Relaxed structures from a DFT study of BCl2 adsorbed on Cu(111)

They can include metastable forms and reference structures, such as a clean host or a free molecule. Learned potentials proposed many of the starting structures, and made any amorphous part.

A slab (BCl2Cu64), relaxed in rev-vdW-DF2 with the first 32 atoms held:
67
Lattice="10.2041 0 0 -5.102 8.837 0 0 0 22.5" pbc="T T F"
Cu 1.276 0.736 6
Cu 3.826 0.736 6
Cu 6.378 0.736 6
Cu 8.929 0.736 6
Cu 0 2.946 6
Cu 2.551 2.946 6
Cu 5.102 2.946 6
Cu 7.653 2.946 6
Cu -1.276 5.155 6
Cu 1.275 5.155 6
Cu 3.826 5.155 6
Cu 6.378 5.155 6
Cu -2.551 7.364 6
Cu 0 7.364 6
Cu 2.551 7.364 6
Cu 5.102 7.364 6
Cu 0 0 8.083
Cu 2.551 0 8.083
Cu 5.102 0 8.083
Cu 7.653 0 8.083
Cu -1.276 2.209 8.083
Cu 1.275 2.209 8.083
Cu 3.826 2.209 8.083
Cu 6.378 2.209 8.083
Cu -2.551 4.418 8.083
Cu 0 4.418 8.083
Cu 2.551 4.418 8.083
Cu 5.102 4.418 8.083
Cu -3.827 6.628 8.083
Cu -1.276 6.628 8.083
Cu 1.276 6.628 8.083
Cu 3.826 6.628 8.083
Cu 5.07 1.5 10.13
Cu -1.306 3.699 10.14
Cu 1.242 3.698 10.143
Cu -2.583 5.907 10.144
Cu 2.518 5.91 10.143
Cu 5.072 5.913 10.148
Cu -3.857 8.121 10.148
Cu 3.796 8.122 10.147
Cu -0.033 1.492 10.151
Cu 2.533 1.485 10.156
Cu 7.609 1.488 10.16
Cu 3.801 3.694 10.163
Cu 6.34 3.694 10.164
Cu -0.034 5.922 10.16
Cu -1.303 8.119 10.156
Cu 1.236 8.121 10.154
Cu 1.243 0.759 12.207
Cu 3.803 0.762 12.25
Cu 6.318 0.771 12.244
Cu 8.881 0.759 12.209
Cu -0.04 2.966 12.212
Cu 2.494 2.972 12.202
Cu 5.061 2.99 12.246
Cu 7.632 2.976 12.202
Cu -1.321 5.171 12.204
Cu 1.239 5.171 12.201
Cu 3.785 5.187 12.203
Cu 6.339 5.186 12.207
Cu -2.606 7.38 12.197
Cu -0.04 7.357 12.244
Cu 2.523 7.385 12.197
Cu 5.061 7.392 12.214
B 5.065 0.828 13.941
Cl -0.059 8.159 14.943
Cl 5.089 2.326 14.952

A slab (BCl2Cu64), relaxed in rev-vdW-DF2 with the first 32 atoms held:
67
Lattice="10.2041 0 0 -5.102 8.837 0 0 0 22.5" pbc="T T F"
Cu 1.276 0.736 6
Cu 3.826 0.736 6
Cu 6.378 0.736 6
Cu 8.929 0.736 6
Cu 0 2.946 6
Cu 2.551 2.946 6
Cu 5.102 2.946 6
Cu 7.653 2.946 6
Cu -1.276 5.155 6
Cu 1.275 5.155 6
Cu 3.826 5.155 6
Cu 6.378 5.155 6
Cu -2.551 7.364 6
Cu 0 7.364 6
Cu 2.551 7.364 6
Cu 5.102 7.364 6
Cu 0 0 8.083
Cu 2.551 0 8.083
Cu 5.102 0 8.083
Cu 7.653 0 8.083
Cu -1.276 2.209 8.083
Cu 1.275 2.209 8.083
Cu 3.826 2.209 8.083
Cu 6.378 2.209 8.083
Cu -2.551 4.418 8.083
Cu 0 4.418 8.083
Cu 2.551 4.418 8.083
Cu 5.102 4.418 8.083
Cu -3.827 6.628 8.083
Cu -1.276 6.628 8.083
Cu 1.276 6.628 8.083
Cu 3.826 6.628 8.083
Cu -0.03 1.495 10.148
Cu 2.519 1.489 10.144
Cu 7.62 1.491 10.143
Cu -1.306 3.704 10.147
Cu 1.245 3.703 10.148
Cu 5.07 5.918 10.131
Cu -1.306 8.118 10.14
Cu 1.242 8.117 10.143
Cu 5.068 1.504 10.16
Cu 3.799 3.7 10.156
Cu 6.338 3.702 10.153
Cu -2.596 5.906 10.161
Cu -0.033 5.911 10.15
Cu 2.533 5.903 10.157
Cu -3.864 8.113 10.164
Cu 3.801 8.113 10.163
Cu 1.237 0.768 12.207
Cu 3.781 0.753 12.203
Cu 6.341 0.752 12.201
Cu 8.887 0.769 12.203
Cu 5.062 2.94 12.245
Cu -0.041 2.973 12.214
Cu 2.496 2.962 12.197
Cu 7.626 2.966 12.197
Cu -1.323 5.178 12.21
Cu 1.243 5.177 12.207
Cu 3.803 5.178 12.25
Cu 6.318 5.188 12.244
Cu -2.573 7.394 12.202
Cu -0.04 7.384 12.212
Cu 2.494 7.39 12.202
Cu 5.061 7.41 12.245
B 5.067 5.222 13.944
Cl 5.042 3.718 14.948
Cl 5.09 6.723 14.95

A slab (BCl2Cu64), relaxed in rev-vdW-DF2 with the first 32 atoms held:
67
Lattice="10.2041 0 0 -5.102 8.837 0 0 0 22.5" pbc="T T F"
Cu 1.276 0.736 6
Cu 3.826 0.736 6
Cu 6.378 0.736 6
Cu 8.929 0.736 6
Cu 0 2.946 6
Cu 2.551 2.946 6
Cu 5.102 2.946 6
Cu 7.653 2.946 6
Cu -1.276 5.155 6
Cu 1.275 5.155 6
Cu 3.826 5.155 6
Cu 6.378 5.155 6
Cu -2.551 7.364 6
Cu 0 7.364 6
Cu 2.551 7.364 6
Cu 5.102 7.364 6
Cu 0 0 8.083
Cu 2.551 0 8.083
Cu 5.102 0 8.083
Cu 7.653 0 8.083
Cu -1.276 2.209 8.083
Cu 1.275 2.209 8.083
Cu 3.826 2.209 8.083
Cu 6.378 2.209 8.083
Cu -2.551 4.418 8.083
Cu 0 4.418 8.083
Cu 2.551 4.418 8.083
Cu 5.102 4.418 8.083
Cu -3.827 6.628 8.083
Cu -1.276 6.628 8.083
Cu 1.276 6.628 8.083
Cu 3.826 6.628 8.083
Cu -0.035 1.491 10.146
Cu 2.521 1.491 10.146
Cu 5.067 1.493 10.143
Cu 7.614 1.492 10.142
Cu 3.796 3.699 10.146
Cu -2.577 5.906 10.129
Cu 2.518 5.912 10.146
Cu 1.239 8.125 10.142
Cu -1.314 3.707 10.161
Cu 1.245 3.7 10.151
Cu 6.34 3.717 10.16
Cu -0.041 5.912 10.161
Cu 5.075 5.916 10.155
Cu -3.862 8.112 10.154
Cu -1.325 8.115 10.16
Cu 3.805 8.113 10.166
Cu 1.241 0.772 12.192
Cu 3.783 0.758 12.21
Cu 6.329 0.764 12.213
Cu 8.88 0.771 12.2
Cu -0.035 2.963 12.206
Cu 2.516 2.966 12.217
Cu 5.062 2.973 12.21
Cu 7.604 2.958 12.199
Cu -1.296 5.167 12.237
Cu 1.244 5.176 12.206
Cu 3.778 5.167 12.192
Cu 6.347 5.193 12.247
Cu -2.6 7.372 12.247
Cu -0.036 7.4 12.199
Cu 2.497 7.389 12.2
Cu 5.039 7.401 12.261
B -3.3 6.324 13.938
Cl 5.584 7.083 14.926
Cl -2.018 5.588 14.977

A slab (BCl2Cu64), relaxed in rev-vdW-DF2 with the first 32 atoms held:
67
Lattice="10.2041 0 0 -5.102 8.837 0 0 0 22.5" pbc="T T F"
Cu 1.276 0.736 6
Cu 3.826 0.736 6
Cu 6.378 0.736 6
Cu 8.929 0.736 6
Cu 0 2.946 6
Cu 2.551 2.946 6
Cu 5.102 2.946 6
Cu 7.653 2.946 6
Cu -1.276 5.155 6
Cu 1.275 5.155 6
Cu 3.826 5.155 6
Cu 6.378 5.155 6
Cu -2.551 7.364 6
Cu 0 7.364 6
Cu 2.551 7.364 6
Cu 5.102 7.364 6
Cu 0 0 8.083
Cu 2.551 0 8.083
Cu 5.102 0 8.083
Cu 7.653 0 8.083
Cu -1.276 2.209 8.083
Cu 1.275 2.209 8.083
Cu 3.826 2.209 8.083
Cu 6.378 2.209 8.083
Cu -2.551 4.418 8.083
Cu 0 4.418 8.083
Cu 2.551 4.418 8.083
Cu 5.102 4.418 8.083
Cu -3.827 6.628 8.083
Cu -1.276 6.628 8.083
Cu 1.276 6.628 8.083
Cu 3.826 6.628 8.083
Cu -0.031 1.495 10.148
Cu 2.519 1.488 10.145
Cu 7.62 1.491 10.144
Cu -1.306 3.704 10.147
Cu 1.245 3.703 10.147
Cu 5.07 5.918 10.132
Cu -1.306 8.117 10.14
Cu 1.242 8.116 10.142
Cu 5.068 1.505 10.162
Cu 3.799 3.699 10.155
Cu 6.338 3.701 10.153
Cu -2.597 5.905 10.161
Cu -0.033 5.91 10.15
Cu 2.534 5.902 10.157
Cu -3.863 8.113 10.163
Cu 3.8 8.113 10.161
Cu 1.236 0.766 12.209
Cu 3.781 0.751 12.203
Cu 6.342 0.751 12.2
Cu 8.887 0.767 12.204
Cu 5.062 2.94 12.25
Cu -0.041 2.973 12.214
Cu 2.495 2.961 12.197
Cu 7.627 2.965 12.196
Cu -1.323 5.177 12.21
Cu 1.243 5.177 12.208
Cu 6.318 5.183 12.244
Cu -2.574 7.393 12.202
Cu -0.04 7.383 12.212
Cu 2.495 7.389 12.202
Cu 5.061 7.411 12.239
Cu 3.803 5.174 12.25
B 5.067 5.16 13.942
Cl 5.047 3.649 14.938
Cl 5.085 6.654 14.957

A slab (BCl2Cu64), relaxed in rev-vdW-DF2 with the first 32 atoms held:
67
Lattice="10.2041 0 0 -5.102 8.837 0 0 0 22.5" pbc="T T F"
Cu 1.276 0.736 6
Cu 3.826 0.736 6
Cu 6.378 0.736 6
Cu 8.929 0.736 6
Cu 0 2.946 6
Cu 2.551 2.946 6
Cu 5.102 2.946 6
Cu 7.653 2.946 6
Cu -1.276 5.155 6
Cu 1.275 5.155 6
Cu 3.826 5.155 6
Cu 6.378 5.155 6
Cu -2.551 7.364 6
Cu 0 7.364 6
Cu 2.551 7.364 6
Cu 5.102 7.364 6
Cu 0 0 8.083
Cu 2.551 0 8.083
Cu 5.102 0 8.083
Cu 7.653 0 8.083
Cu -1.276 2.209 8.083
Cu 1.275 2.209 8.083
Cu 3.826 2.209 8.083
Cu 6.378 2.209 8.083
Cu -2.551 4.418 8.083
Cu 0 4.418 8.083
Cu 2.551 4.418 8.083
Cu 5.102 4.418 8.083
Cu -3.827 6.628 8.083
Cu -1.276 6.628 8.083
Cu 1.276 6.628 8.083
Cu 3.826 6.628 8.083
Cu 5.071 1.494 10.143
Cu -1.309 3.697 10.147
Cu 1.245 3.702 10.144
Cu 3.797 3.699 10.14
Cu -2.586 5.907 10.147
Cu -0.035 5.906 10.148
Cu -1.308 8.12 10.143
Cu 3.787 8.114 10.13
Cu -0.029 1.487 10.156
Cu 2.507 1.486 10.161
Cu 7.634 1.482 10.157
Cu 6.344 3.701 10.151
Cu 2.522 5.917 10.163
Cu 5.066 5.923 10.161
Cu -3.864 8.124 10.153
Cu 1.251 8.117 10.162
Cu 1.261 0.774 12.246
Cu 3.795 0.76 12.2
Cu 6.327 0.772 12.202
Cu -0.042 2.985 12.197
Cu 2.514 2.977 12.204
Cu 5.065 2.97 12.212
Cu 7.617 2.962 12.207
Cu -1.32 5.176 12.214
Cu 1.229 5.173 12.208
Cu 3.789 5.158 12.202
Cu 6.334 5.184 12.21
Cu -2.582 7.377 12.196
Cu -0.049 7.384 12.204
Cu 2.491 7.376 12.242
Cu 5.044 7.399 12.243
Cu 8.897 0.744 12.25
B 4.403 8.472 13.942
Cl 0.598 0.411 14.938
Cl 3.122 7.702 14.958
